Relaxed structures from a DFT study of the reaction C7H18NO2Si* + H* → C3H9N + C4H10O2Si* at a full inhibitor layer of (3-aminopropyl)triethoxysilane (bound by APTES + H* → SiC7H18NO2* + C2H6O; 1.4 per nm²) on amorphous SiO2 with 4.1 OH per nm²

They can include metastable forms and reference structures, such as a clean host or a free molecule. Learned potentials proposed many of the starting structures, and made any amorphous part.

A slab (C14H46N2O64Si31), relaxed in r2SCAN+rVV10 with the first 34 atoms held:
157
Lattice="12.0481 0 0 -0.1842 12.0409 0 0 0 30" pbc="T T F"
H 6.495 8.504 6
H 1.397 2.37 6.221
H 5.891 4.253 6.189
H 11.44 11.547 6.235
O 0.269 11.591 6.618
O 0.771 2.226 6.933
O 8.161 3.645 7.092
H 10.633 4.226 7.212
Si 6.606 3.958 7.436
Si 6.571 8.685 7.449
Si 0.771 0.764 7.654
O 7.192 10.182 7.744
H 2.94 4.14 7.884
Si 9.444 3.98 8.027
O 5.941 2.668 8.148
O 7.549 7.546 8.092
O 5.076 8.57 8.086
O 2.237 0.405 8.21
O 6.488 5.182 8.481
O 9.145 0.083 8.704
O 11.695 0.874 8.784
O 9.067 5.368 8.81
O 3.884 10.753 8.875
O 9.703 2.679 8.951
Si 7.654 6.183 8.968
Si 7.948 10.878 9.001
Si 3.326 0.06 9.346
Si 10.2 1.178 9.301
Si 4.285 9.267 9.312
O 8.806 9.659 9.647
O 2.968 8.441 9.835
O 6.863 11.426 10.101
O 5.329 9.28 10.562
O 2.308 11.819 10.685
Si 3.019 4.29 9.326
O 3.019 5.885 9.471
O 4.47 1.162 9.658
Si 5.367 2.51 9.669
O 4.383 3.741 9.993
O 1.8 3.573 10.124
O 7.297 6.46 10.515
Si 2.85 7.023 10.571
O 6.526 2.606 10.81
O 10.347 1.1 10.902
Si 9.174 9.462 11.219
O 1.393 6.805 11.253
O 11.712 3.296 11.526
O 10.661 9.989 11.486
Si 1.279 3.314 11.635
O 4.122 7.038 11.591
O 8.99 7.955 11.745
Si 7.09 11.5 11.707
O 9.025 3.172 11.773
Si 10.442 2.375 11.911
Si 4.969 8.401 11.924
Si 7.594 2.432 12.024
Si 7.653 7.058 11.966
Si 1.988 0.283 12.13
O 7.967 0.858 12.06
O 8.137 10.339 12.107
O 1.922 1.921 12.213
O 0.31 11.789 12.339
O 6.4 7.949 12.526
O 1.697 4.586 12.592
Si 1.161 6.131 12.712
O 5.832 11.357 12.714
Si 11.401 10.586 12.789
O 3.991 9.27 12.869
O 7.965 5.901 13.026
O 11.707 6.123 13.316
O 2.722 11.62 13.27
O 10.764 1.835 13.393
O 0.202 9.341 13.372
O 7.075 2.772 13.517
O 1.935 7.184 13.696
O 10.32 11.245 13.822
Si 3.356 10.283 13.962
H 7.807 10.154 14.202
H 2.59 3.338 14.327
H 4.654 5.107 14.259
Si 10.294 0.707 14.447
Si 1.131 8.454 14.364
Si 5.929 11.346 14.37
Si 8.51 5.703 14.54
O 9.167 4.217 14.635
O 8.772 1.039 14.84
O 6.215 0.798 14.945
Si 7.394 1.92 14.9
Si 11.281 6.441 14.884
O 9.697 6.783 14.877
O 2.264 9.49 14.878
O 7.136 10.384 14.854
O 4.531 10.766 14.943
H 10.015 4.203 15.11
H 5.157 3.772 15.265
C 4.695 4.763 15.299
C 2.614 3.365 15.414
O 0.097 7.744 15.4
H 0.751 2.48 15.459
H 2.679 5.515 15.559
O 7.319 5.958 15.577
O 11.256 0.83 15.735
H 3.219 2.51 15.741
H 0.256 4.466 15.803
O 11.503 5.151 15.819
N 1.227 3.259 15.909
C 3.275 4.653 15.872
H 10.03 9.695 15.866
H 2.013 0.361 16.152
O 7.244 2.768 16.238
Si 5.838 5.849 16.258
O 5.168 7.326 16.344
H 7.988 3.248 16.722
H 6.136 9.096 16.721
H 1.242 3.007 16.895
C 9.845 10 16.899
H 8.95 10.635 16.901
H 3.28 4.677 16.968
H 3.677 9.354 17.142
C 1.981 0.09 17.216
H 9.651 4.71 17.247
Si 11.353 0.309 17.299
C 5.566 8.343 17.271
H 1.74 11.04 17.276
H 4.109 0.239 17.437
H 8.814 8.186 17.373
O 10.985 10.738 17.365
H 9.232 1.401 17.666
H 5.064 3.525 17.716
O 0.809 0.663 17.815
H 11.249 3.121 17.848
N 8.945 4.195 17.767
O 6.123 5.31 17.783
H 10.542 8.17 17.769
C 9.639 8.783 17.768
C 3.207 0.606 17.93
H 3.229 1.698 17.917
C 4.337 8.948 17.909
H 8.197 4.855 17.972
H 6.218 7.913 18.041
C 10.133 1.297 18.283
C 5.562 4.176 18.439
H 3.787 8.194 18.477
H 4.62 9.755 18.587
C 10.66 2.689 18.667
H 9.41 9.07 18.796
H 6.39 3.591 18.853
H 3.211 0.278 18.97
C 9.566 3.696 19.003
H 3.789 5.195 19.134
H 9.828 0.755 19.184
H 11.348 2.592 19.51
C 4.62 4.613 19.539
H 8.792 3.22 19.612
H 9.991 4.515 19.597
H 4.212 3.742 20.057
H 5.144 5.235 20.267

A slab (C11H37NO64Si31), relaxed in r2SCAN+rVV10 with the first 34 atoms held:
144
Lattice="12.0481 0 0 -0.1842 12.0409 0 0 0 30" pbc="T T F"
H 6.495 8.504 6
H 1.397 2.37 6.221
H 5.891 4.253 6.189
H 11.44 11.547 6.235
O 0.269 11.591 6.618
O 0.771 2.226 6.933
O 8.161 3.645 7.092
H 10.633 4.226 7.212
Si 6.606 3.958 7.436
Si 6.571 8.685 7.449
Si 0.771 0.764 7.654
O 7.192 10.182 7.744
H 2.94 4.14 7.884
Si 9.444 3.98 8.027
O 5.941 2.668 8.148
O 7.549 7.546 8.092
O 5.076 8.57 8.086
O 2.237 0.405 8.21
O 6.488 5.182 8.481
O 9.145 0.083 8.704
O 11.695 0.874 8.784
O 9.067 5.368 8.81
O 3.884 10.753 8.875
O 9.703 2.679 8.951
Si 7.654 6.183 8.968
Si 7.948 10.878 9.001
Si 3.326 0.06 9.346
Si 10.2 1.178 9.301
Si 4.285 9.267 9.312
O 8.806 9.659 9.647
O 2.968 8.441 9.835
O 6.863 11.426 10.101
O 5.329 9.28 10.562
O 2.308 11.819 10.685
Si 3.016 4.296 9.332
O 3.014 5.893 9.47
O 4.472 1.165 9.662
Si 5.369 2.515 9.671
O 4.386 3.747 9.988
O 1.806 3.598 10.157
O 7.324 6.416 10.539
Si 2.845 7.023 10.579
O 6.535 2.632 10.809
O 10.348 1.09 10.901
Si 9.212 9.481 11.206
O 1.403 6.788 11.29
O 10.709 9.987 11.446
O 11.738 3.267 11.56
O 4.129 7.038 11.588
Si 1.304 3.315 11.675
O 9.016 7.963 11.715
Si 7.112 11.479 11.719
O 9.056 3.175 11.776
Si 10.463 2.348 11.926
Si 7.66 7.11 11.946
Si 4.957 8.411 11.912
O 7.95 0.863 12.049
Si 7.618 2.438 12.007
Si 2.01 0.295 12.133
O 8.192 10.356 12.087
O 1.971 1.926 12.218
O 0.331 11.809 12.343
O 6.407 7.999 12.488
O 1.704 4.576 12.649
Si 1.172 6.117 12.757
Si 11.433 10.584 12.761
O 5.887 11.295 12.764
O 3.981 9.26 12.872
O 7.947 6.086 13.179
O 0.262 9.337 13.304
O 2.758 11.63 13.259
O 10.734 1.801 13.409
O 11.713 6.127 13.371
O 7.157 2.797 13.52
O 1.952 7.18 13.726
O 10.355 11.201 13.805
Si 3.37 10.296 13.958
Si 1.153 8.478 14.346
Si 5.969 11.306 14.425
Si 10.304 0.645 14.458
Si 8.224 6.531 14.701
O 8.775 0.979 14.833
O 6.231 0.785 14.943
Si 7.419 1.876 14.864
Si 11.285 6.507 14.915
O 9.733 6.991 14.902
O 2.28 9.505 14.876
H 7.15 9.48 15.031
O 7.196 10.45 15.006
O 4.551 10.727 14.95
H 3.391 1.85 15.184
O 7.172 7.673 15.317
H 1.733 2.444 15.426
O 0.112 7.817 15.398
H 3.717 7.37 15.52
O 11.249 0.739 15.743
H 1.654 12.003 15.705
O 7.674 5.442 15.835
C 2.589 1.971 15.916
O 11.5 5.254 15.872
H 7.467 3.771 16.009
H 2.594 5.198 15.961
H 10.202 9.815 16.099
O 7.399 2.812 16.167
O 5.108 6.049 16.257
Si 6.6 6.586 16.437
C 3.906 6.829 16.448
C 2.198 0.63 16.494
H 2.945 2.634 16.707
H 11.014 5.252 16.764
C 2.768 5.901 16.777
H 1.851 6.47 16.935
H 3.053 0.143 16.969
H 9.933 2.826 16.972
H 4.066 7.563 17.246
C 10.175 10.063 17.165
Si 11.683 0.37 17.277
H 9.274 10.667 17.337
H 11.587 3.14 17.45
O 1.185 0.793 17.493
O 11.351 10.803 17.505
H 9.113 5.196 17.573
H 2.981 5.327 17.681
H 9.244 8.217 17.736
C 10.608 2.836 17.834
H 11.025 8.205 17.808
O 6.965 7.083 17.923
C 10.13 8.802 17.996
N 9.992 5.18 18.081
C 10.686 1.426 18.425
H 9.682 1.021 18.593
H 9.982 5.974 18.711
C 10.132 3.901 18.804
H 6.77 5.244 18.89
C 6.749 6.316 19.122
H 10.087 9.045 19.06
H 4.594 6.41 19.184
H 9.191 3.592 19.278
H 11.191 1.438 19.398
H 10.869 4.038 19.599
H 7.6 6.533 19.772
C 5.451 6.695 19.794
H 5.416 7.771 19.971
H 5.369 6.182 20.753

A molecule (C3H9N), relaxed in r2SCAN+rVV10:
13
C3H9N
H 1.292 1.555 -0.572
N 0.323 -1.491 0.715
C -0.31 -0.193 0.957
C -0.597 0.521 -0.357
C 0.661 0.869 -1.141
H -0.337 -2.114 0.263
H 0.578 -1.93 1.591
H -1.241 -0.264 1.539
H 0.388 0.41 1.548
H -1.252 -0.114 -0.965
H -1.169 1.428 -0.141
H 0.417 1.349 -2.09
H 1.247 -0.026 -1.347
